Relaxed point defects in PdP4F12 (I-43m)

Each is one defect in a periodic cell, named by the atoms that it adds and removes. Nearby atoms may have rearranged, and its site needn't be the most stable one. Unless it was free, the lattice is the bulk crystal's, which may come from another functional.

One interstitial Co atom (CoF48P16Pd4, charge +3, atomic moments summing to 3.7 μB), loosely relaxed in r2SCAN+rVV10:
69
Lattice="-8.0597 -8.0597 0 -8.0597 0 -8.0597 0 -8.0597 -8.0597" pbc="T T T"
Pd -8.114 -8.007 -15.822
P -14.656 -14.783 -14.826
P -9.379 -9.532 -14.815
P -13.296 -10.632 -13.421
F -9.319 -9.397 -13.183
Co -8.802 -7.308 -13.191
F -6.707 -6.8 -13.194
Pd -12.058 -12.105 -12.117
F -9.053 -7.038 -11.166
F -6.89 -9.306 -10.969
F -11.157 -9.184 -10.855
F -6.663 -5.156 -10.885
P -13.203 -13.438 -10.654
F -9.484 -10.843 -10.719
F -5.102 -6.919 -10.724
P -11.024 -10.711 -10.65
F -10.816 -6.847 -9.577
F -9.092 -5.267 -9.575
P -9.262 -6.811 -9.51
P -6.736 -9.433 -9.409
F -6.876 -10.981 -9.292
P -14.915 -9.261 -9.253
F -5.18 -9.347 -9.338
P -9.416 -14.75 -9.22
F -9.306 -13.204 -9.153
F -13.38 -9.089 -9.153
F -6.965 -2.742 -9.171
F -11.249 -10.845 -9.134
F -2.9 -6.844 -9.144
F -5.062 -5.129 -9.137
Pd -8.057 -8.075 -8.159
F -10.865 -5.453 -6.951
F -9.256 -10.921 -6.91
F -5.272 -10.696 -6.904
F -10.916 -9.238 -6.894
F -13.142 -6.96 -6.884
F -5.248 -6.807 -6.865
F -6.971 -5.189 -6.932
F -2.935 -5.129 -6.927
F -5.235 -2.825 -6.877
F -6.638 -13.24 -6.84
F -2.861 -9.465 -6.847
P -9.362 -9.364 -6.813
P -6.81 -6.736 -6.807
F -9.168 -2.99 -6.846
P -10.857 -5.515 -5.405
P -2.853 -5.206 -5.382
F -9.2 -9.227 -5.27
F -6.979 -6.868 -5.265
F -2.816 -6.867 -5.312
F -1.192 -5.24 -5.322
P -5.368 -2.687 -5.331
F -10.982 -7.034 -5.169
F -6.923 -2.807 -5.226
F -5.265 -1.131 -5.231
F -6.74 -10.838 -5.055
F -5.11 -9.11 -5.137
F -9.347 -5.312 -5.14
Pd -4.047 -4.004 -4.026
F -5.228 -6.897 -2.963
F -1.145 -2.839 -2.967
F -6.911 -5.238 -2.848
F -2.795 -1.151 -2.828
F -7.05 -9.052 -2.711
F -9.213 -6.893 -2.682
P -5.364 -5.36 -2.74
P -2.679 -2.701 -2.736
F -5.246 -5.354 -1.181
F -2.681 -2.834 -1.178

One interstitial Co atom (CoF48P16Pd4, charge +1, atomic moments summing to 2 μB), loosely relaxed in r2SCAN+rVV10:
69
Lattice="-8.0597 -8.0597 0 -8.0597 0 -8.0597 0 -8.0597 -8.0597" pbc="T T T"
P -9.391 -9.447 -14.706
P -14.736 -14.737 -14.522
Co -8.787 -7.229 -14.268
P -10.854 -13.35 -13.372
P -13.379 -10.818 -13.37
F -13.998 -14.555 -13.168
F -9.539 -9.844 -13.196
Pd -12.086 -12.056 -11.994
F -9.228 -6.852 -10.97
F -10.856 -9.206 -10.805
F -6.82 -9.234 -10.848
F -6.837 -5.32 -10.792
F -9.234 -10.904 -10.707
P -10.793 -10.766 -10.668
F -5.079 -6.866 -10.667
P -13.335 -13.373 -10.642
P -14.866 -9.512 -9.548
P -9.389 -14.729 -9.384
F -13.326 -9.347 -9.413
P -9.341 -6.749 -9.396
F -6.904 -2.996 -9.415
P -6.733 -9.353 -9.287
F -10.897 -6.866 -9.301
F -9.247 -5.192 -9.292
F -9.198 -13.201 -9.165
F -6.848 -10.91 -9.188
F -5.178 -9.253 -9.157
F -2.867 -6.77 -9.184
F -10.971 -10.853 -9.116
F -5.202 -5.115 -9.094
Pd -8.067 -8.023 -8.043
F -13.568 -7.338 -7.243
F -9.008 -2.804 -7.163
F -6.58 -13.295 -7.021
F -2.832 -9.421 -7.04
F -2.967 -5.051 -6.996
F -5.117 -10.989 -6.853
F -11.095 -5.169 -6.857
F -5.355 -2.703 -6.873
F -9.283 -10.857 -6.832
F -10.943 -9.185 -6.806
F -5.236 -6.817 -6.787
F -6.901 -5.148 -6.83
P -9.384 -9.296 -6.725
P -6.799 -6.706 -6.72
F -2.747 -6.853 -5.483
P -2.82 -5.215 -5.457
F -1.196 -5.177 -5.436
F -6.876 -10.995 -5.292
F -5.276 -9.254 -5.276
F -9.294 -5.182 -5.338
P -5.4 -2.68 -5.314
F -9.247 -9.186 -5.17
F -10.963 -6.849 -5.216
F -6.947 -6.818 -5.167
F -6.948 -2.78 -5.136
F -5.256 -1.139 -5.111
Pd -4.058 -4.042 -4.087
F -6.913 -9.396 -3.035
F -5.227 -6.911 -2.866
F -9.361 -6.686 -2.878
F -1.21 -2.867 -2.874
F -6.879 -5.232 -2.75
F -2.866 -1.188 -2.806
P -5.325 -5.361 -2.729
P -2.759 -2.742 -2.741
F -5.107 -5.245 -1.194
F -2.877 -2.92 -1.201
Pd -8.137 -8.185 -0.27

One interstitial Co atom (CoF48P16Pd4, charge -1), loosely relaxed in r2SCAN+rVV10:
69
Lattice="-8.0597 -8.0597 0 -8.0597 0 -8.0597 0 -8.0597 -8.0597" pbc="T T T"
F -9.477 -10.32 -15.223
P -15.367 -14.526 -14.799
P -9.669 -8.798 -14.774
P -10.88 -13.293 -13.479
F -9.183 -9.074 -13.289
F -7.013 -6.941 -13.314
Pd -12.138 -12.047 -12.115
F -9.174 -10.838 -11.305
F -5.262 -6.961 -11.32
F -14.444 -9.833 -10.958
F -10.838 -9.19 -11.036
F -6.923 -5.312 -11.035
P -13.426 -13.511 -10.934
P -10.686 -10.745 -10.929
F -6.95 -9.174 -10.804
F -9.138 -6.975 -10.747
F -11.022 -14.805 -10.027
F -9.39 -13.145 -10.009
P -9.532 -14.644 -9.479
F -10.481 -10.815 -9.373
P -14.387 -9.859 -9.376
F -5.292 -5.664 -9.379
F -12.813 -9.761 -9.269
P -6.772 -9.343 -9.262
F -6.883 -10.9 -9.206
F -5.215 -9.231 -9.222
F -10.876 -6.911 -9.16
P -9.318 -6.795 -9.21
F -9.219 -5.236 -9.165
F -6.418 -3.37 -9.236
Pd -15.678 -8.542 -8.431
Pd -8.031 -8.08 -7.886
Co -1.064 -6.997 -7.534
F -13.858 -6.688 -7.215
F -11.027 -5.097 -6.973
F -10.936 -9.204 -6.87
F -6.899 -5.181 -6.864
F -5.306 -10.791 -6.848
F -5.2 -2.864 -6.832
F -9.352 -10.937 -6.738
F -5.174 -6.766 -6.713
F -2.47 -5.566 -6.653
P -9.4 -9.376 -6.64
P -6.736 -6.716 -6.627
F -7.05 -12.969 -6.475
F -3.167 -9.027 -6.428
F -9.315 -5.124 -5.361
P -5.432 -10.694 -5.29
F -10.965 -6.799 -5.344
P -5.369 -2.692 -5.291
F -6.993 -10.793 -5.201
F -5.358 -9.133 -5.17
F -6.919 -2.804 -5.205
F -5.243 -1.143 -5.207
F -9.405 -9.268 -5.081
F -6.858 -6.708 -5.069
P -2.67 -5.364 -5.073
F -2.829 -6.873 -4.726
F -1.161 -5.183 -4.734
Pd -4.058 -3.998 -4.003
F -8.874 -7.213 -2.719
F -5.19 -6.85 -2.669
F -6.856 -5.174 -2.695
F -1.212 -2.865 -2.682
P -2.767 -2.736 -2.656
F -2.876 -1.188 -2.742
P -5.307 -5.294 -2.645
F -5.101 -5.058 -1.121
F -2.997 -2.907 -1.127

One interstitial Co atom (CoF48P16Pd4, charge -3), loosely relaxed in r2SCAN+rVV10:
69
Lattice="-8.0597 -8.0597 0 -8.0597 0 -8.0597 0 -8.0597 -8.0597" pbc="T T T"
F -10.615 -9.32 -14.659
P -15.13 -14.339 -14.445
F -8.64 -10.33 -14.016
P -9.347 -8.912 -13.733
F -13.935 -13.539 -13.648
Co -8.67 -7.053 -13.526
P -10.584 -13.005 -13.361
P -13.223 -10.59 -13.385
F -10.083 -9.483 -12.4
Pd -11.991 -11.89 -12.012
F -8.323 -7.085 -11.364
F -6.982 -4.7 -11.329
F -6.603 -9.537 -11.146
P -13.573 -13.125 -10.979
F -5.628 -6.627 -10.983
F -10.515 -7.247 -10.81
F -14.954 -9.339 -10.429
P -11.045 -10.834 -10.258
F -9.506 -10.567 -10.107
F -9.098 -5.365 -9.997
F -11.543 -9.398 -9.905
P -9.303 -6.926 -9.852
F -9.279 -13.148 -9.719
P -6.528 -9.484 -9.58
F -3.155 -6.47 -9.61
P -9.637 -14.676 -9.522
F -4.978 -9.233 -9.469
F -5.64 -4.854 -9.433
F -6.485 -11.036 -9.344
P -15.324 -9.414 -8.884
F -7.591 -2.896 -8.873
F -11.268 -11.454 -8.842
F -10.42 -6.625 -8.655
F -13.82 -9.535 -8.429
Pd -7.912 -8.224 -8.379
Pd -0.545 -7.879 -8.09
F -7.169 -13.163 -7.479
F -5.367 -6.427 -7.443
F -7.381 -5.193 -7.281
F -14.011 -7.086 -7.219
P -6.882 -6.675 -7.189
P -9.228 -9.33 -6.956
F -10.797 -9.227 -6.984
F -2.646 -5.236 -6.977
F -5.132 -3.581 -6.963
F -4.988 -10.726 -6.877
F -9.147 -10.884 -6.77
F -10.491 -4.483 -6.787
F -3.653 -6.958 -5.655
F -6.819 -6.752 -5.62
F -10.834 -6.47 -5.574
P -2.405 -5.9 -5.498
F -5.158 -1.722 -5.529
F -9.05 -8.939 -5.443
P -5.072 -3.292 -5.419
F -6.717 -10.803 -5.3
F -5.204 -9.032 -5.242
F -6.595 -3.553 -5.135
F -9.053 -5.04 -4.998
Pd -3.693 -4.337 -4.063
F -0.916 -2.717 -3.242
F -2.81 -1.345 -3.221
F -9.456 -6.974 -3.001
P -2.465 -2.874 -2.982
F -5.126 -7.147 -2.823
P -5.003 -5.576 -2.765
F -6.566 -5.332 -2.838
F -2.388 -2.779 -1.406
F -4.868 -5.455 -1.207

One interstitial Co atom (CoF48P16Pd4, atomic moments summing to 1 μB), loosely relaxed in r2SCAN+rVV10:
69
Lattice="-8.0597 -8.0597 0 -8.0597 0 -8.0597 0 -8.0597 -8.0597" pbc="T T T"
P -9.41 -8.988 -14.954
P -15.319 -14.493 -14.703
P -10.874 -13.34 -13.469
F -9.106 -8.98 -13.417
F -7.031 -6.943 -13.238
Pd -12.128 -12.05 -12.125
F -9.216 -10.762 -11.348
F -5.304 -6.931 -11.271
F -10.929 -9.167 -11.075
P -10.727 -10.715 -10.955
F -6.928 -5.248 -11.012
P -13.432 -13.469 -10.929
F -14.55 -9.849 -10.914
F -6.979 -9.164 -10.818
F -9.146 -6.974 -10.745
F -11.017 -14.828 -10.112
F -9.423 -13.121 -10.089
P -9.557 -14.6 -9.57
F -10.526 -10.777 -9.4
F -5.262 -5.569 -9.372
P -14.522 -9.86 -9.345
P -6.787 -9.334 -9.276
F -5.228 -9.223 -9.254
F -6.903 -10.894 -9.224
F -12.968 -9.749 -9.19
F -10.892 -6.906 -9.168
P -9.331 -6.793 -9.205
F -9.226 -5.234 -9.158
F -6.586 -3.344 -9.149
Pd -15.851 -8.471 -8.406
Pd -8.04 -8.082 -7.884
Co -1.066 -6.725 -7.546
F -13.867 -6.796 -7.145
F -11.019 -5.14 -6.961
F -9.363 -2.505 -7.025
F -5.167 -10.753 -6.899
F -10.933 -9.264 -6.863
F -9.315 -10.965 -6.763
F -2.929 -8.941 -6.83
F -5.168 -6.797 -6.771
F -6.888 -5.197 -6.836
F -5.217 -2.884 -6.778
P -9.392 -9.402 -6.645
P -6.728 -6.739 -6.635
F -2.543 -5.537 -6.646
F -6.941 -12.969 -6.401
P -5.322 -10.664 -5.343
F -6.887 -10.628 -5.304
F -10.986 -6.843 -5.33
F -9.31 -5.194 -5.339
F -5.101 -9.12 -5.196
F -6.936 -2.823 -5.161
P -5.383 -2.716 -5.235
F -5.252 -1.167 -5.156
F -9.392 -9.314 -5.084
F -6.803 -6.761 -5.072
P -2.714 -5.387 -5.028
F -2.827 -6.919 -4.775
F -1.19 -5.203 -4.746
Pd -4.084 -4.027 -3.931
F -8.841 -7.215 -2.739
F -6.904 -5.185 -2.681
F -1.211 -2.888 -2.661
F -2.861 -1.203 -2.722
F -5.259 -6.871 -2.588
P -5.357 -5.312 -2.578
P -2.766 -2.752 -2.611
F -2.96 -2.882 -1.07
F -5.204 -5.079 -1.046

One interstitial Co atom (CoF48P16Pd4, charge +2, atomic moments summing to 2.9 μB), loosely relaxed in r2SCAN+rVV10:
69
Lattice="-8.0597 -8.0597 0 -8.0597 0 -8.0597 0 -8.0597 -8.0597" pbc="T T T"
Pd -8.104 -8.019 -15.816
P -14.661 -14.778 -14.842
P -9.398 -9.523 -14.837
P -10.732 -13.444 -13.349
P -13.423 -10.757 -13.326
F -9.341 -9.393 -13.209
Co -8.792 -7.326 -13.175
F -6.722 -6.778 -13.215
Pd -12.069 -12.105 -12.107
F -9.097 -7.02 -11.147
F -6.845 -9.28 -10.948
F -10.908 -9.236 -10.885
F -6.871 -5.217 -10.889
P -13.365 -13.378 -10.764
F -9.238 -10.883 -10.768
P -10.804 -10.801 -10.763
F -5.223 -6.884 -10.779
F -10.856 -6.891 -9.539
P -9.302 -6.813 -9.484
F -9.192 -5.262 -9.537
P -6.717 -9.407 -9.382
F -6.825 -10.96 -9.288
F -5.164 -9.296 -9.289
P -9.401 -14.775 -9.208
F -11.032 -10.914 -9.222
P -14.904 -9.277 -9.237
F -13.368 -9.126 -9.16
F -5.205 -5.105 -9.22
F -6.987 -2.754 -9.159
F -9.25 -13.236 -9.114
F -2.882 -6.854 -9.127
Pd -8.064 -8.064 -8.155
F -6.71 -13.245 -6.901
F -9.279 -10.903 -6.887
F -2.872 -9.428 -6.894
F -10.935 -9.219 -6.897
F -13.141 -6.901 -6.89
F -5.216 -6.857 -6.904
F -10.769 -5.348 -6.859
F -6.893 -5.194 -6.897
F -2.924 -5.143 -6.931
F -9.207 -2.984 -6.87
F -5.239 -2.815 -6.884
F -5.344 -10.784 -6.833
P -9.382 -9.343 -6.806
P -6.775 -6.749 -6.812
P -2.852 -5.211 -5.387
F -9.231 -9.199 -5.262
F -6.91 -6.902 -5.267
F -2.818 -6.86 -5.298
F -1.201 -5.242 -5.305
P -5.382 -2.674 -5.339
F -6.939 -2.78 -5.248
F -5.279 -1.117 -5.244
F -6.908 -10.896 -5.061
F -5.228 -9.211 -5.073
F -10.882 -6.927 -5.097
F -9.185 -5.262 -5.105
Pd -4.055 -4.003 -4.052
F -5.23 -6.883 -2.976
F -1.177 -2.842 -2.977
F -6.926 -5.238 -2.87
P -5.378 -5.348 -2.763
P -2.711 -2.692 -2.754
F -2.818 -1.143 -2.847
F -7.068 -9.054 -2.687
F -9.195 -6.91 -2.668
F -5.269 -5.337 -1.203
F -2.718 -2.819 -1.195

One interstitial Co atom (CoF48P16Pd4, charge -2, atomic moments summing to 1.1 μB), loosely relaxed in r2SCAN+rVV10:
69
Lattice="-8.0597 -8.0597 0 -8.0597 0 -8.0597 0 -8.0597 -8.0597" pbc="T T T"
Pd -16.08 -16.101 -16.065
P -9.364 -9.383 -14.866
P -14.766 -14.778 -14.82
F -9.485 -9.29 -13.309
F -6.749 -6.881 -13.269
P -12.922 -10.637 -12.705
Pd -11.994 -12.702 -12.039
Co -11.865 -9.181 -11.53
F -9.455 -6.495 -11.152
F -9.341 -10.86 -10.98
F -6.89 -9.592 -10.95
P -10.951 -10.985 -10.867
F -6.883 -5.476 -10.911
P -5.334 -5.722 -10.78
F -5.418 -7.303 -10.675
F -10.536 -8.304 -10.198
P -9.676 -6.786 -9.607
F -13.285 -9.183 -9.495
F -6.903 -2.772 -9.497
P -6.976 -9.481 -9.381
P -14.857 -9.277 -9.422
F -11.154 -6.258 -9.357
P -9.343 -14.855 -9.341
F -9.239 -13.304 -9.277
F -9.126 -5.272 -9.264
F -10.944 -11.031 -9.246
F -2.831 -6.942 -9.194
F -5.278 -5.463 -9.219
F -7.316 -10.983 -9.101
F -5.427 -9.596 -9.119
Pd -8.203 -8.063 -8.18
F -2.812 -9.275 -7.163
F -2.853 -4.844 -7.074
F -5.301 -7.114 -6.997
F -13.225 -6.851 -6.977
F -10.923 -5.098 -6.983
F -5.297 -2.833 -7.003
P -6.842 -6.832 -6.885
F -9.211 -2.871 -6.924
F -6.802 -13.224 -6.833
F -8.879 -10.92 -6.824
P -9.305 -9.41 -6.785
F -6.734 -5.258 -6.834
F -10.859 -9.669 -6.74
F -4.965 -10.213 -6.201
F -2.577 -6.839 -5.911
F -10.747 -7.131 -5.807
P -2.717 -5.32 -5.584
P -10.762 -5.576 -5.492
F -9.187 -5.411 -5.446
F -1.183 -5.05 -5.405
P -5.376 -2.822 -5.437
F -6.962 -7.054 -5.335
F -6.937 -2.874 -5.319
F -9.107 -9.221 -5.235
F -5.221 -1.272 -5.247
F -6.473 -10.629 -4.496
F -4.343 -7.55 -4.16
Pd -4.08 -4.156 -4.172
F -7.004 -4.892 -2.973
F -1.207 -2.922 -2.984
P -2.763 -2.889 -2.851
F -2.939 -1.33 -2.947
F -7.123 -8.927 -2.838
F -9.244 -6.967 -2.831
P -5.49 -5.212 -2.701
F -5.732 -6.671 -2.201
F -5.372 -4.598 -1.261
F -2.85 -2.993 -1.295
